Relaxed point defects in HfW7 (Im-3m)

Each is one defect in a periodic cell, named by the atoms that it adds and removes. Nearby atoms may have rearranged, and its site needn't be the most stable one. Unless it was free, the lattice is the bulk crystal's, which may come from another functional.

Cr in place of one W atom (CrHf8W55), relaxed in PBEsol:
64
Lattice="6.3597 6.3597 -6.3597 6.3597 6.3597 6.3597 6.3597 -6.3597 6.3597" pbc="T T T"
W 4.776 4.776 -4.77
Hf 3.18 3.18 -3.178
W 6.36 3.183 -3.18
W 6.375 6.375 -3.192
W 1.592 1.592 -1.58
W 4.766 1.59 -1.586
W 7.951 1.589 -1.59
W 4.77 4.77 -1.59
W 7.95 4.774 -1.594
W 7.947 7.947 -1.6
Hf 0.023 0.023 0.023
W 3.168 0.015 0.015
Hf 6.358 -0.001 -0.001
W 9.545 0 0
W 3.165 3.165 0.012
W 6.357 3.18 0
W 9.543 3.18 0
Hf 6.359 6.359 -0.002
W 9.539 6.36 -0.003
W 9.54 9.54 -0.005
W 1.592 -1.58 1.592
W 4.766 -1.586 1.59
W 7.951 -1.59 1.589
Cr 1.59 1.59 1.59
W 4.76 1.587 1.587
W 7.95 1.59 1.59
W 11.139 1.592 1.592
W 4.764 4.764 1.59
W 7.949 4.77 1.591
W 11.134 4.766 1.59
W 7.95 7.95 1.59
W 11.13 7.951 1.589
Hf 3.18 -3.178 3.18
W 6.36 -3.18 3.183
W 3.165 0.012 3.165
W 6.357 0 3.18
W 9.543 0 3.18
Hf 3.157 3.157 3.157
W 6.355 3.18 3.18
Hf 9.541 3.18 3.18
W 12.731 3.165 3.165
W 6.359 6.359 3.185
W 9.54 6.36 3.183
W 12.719 6.357 3.18
W 4.776 -4.77 4.776
W 4.77 -1.59 4.77
W 7.95 -1.594 4.774
W 4.764 1.59 4.764
W 7.949 1.591 4.77
W 11.134 1.59 4.766
W 4.77 4.77 4.77
W 7.949 4.776 4.776
W 11.13 4.77 4.77
W 14.31 4.764 4.764
W 6.375 -3.192 6.375
Hf 6.359 -0.002 6.359
W 9.539 -0.003 6.36
W 6.359 3.185 6.359
W 9.54 3.183 6.36
W 12.719 3.18 6.357
W 7.947 -1.6 7.947
W 7.95 1.59 7.95
W 11.13 1.589 7.951
W 9.54 -0.005 9.54
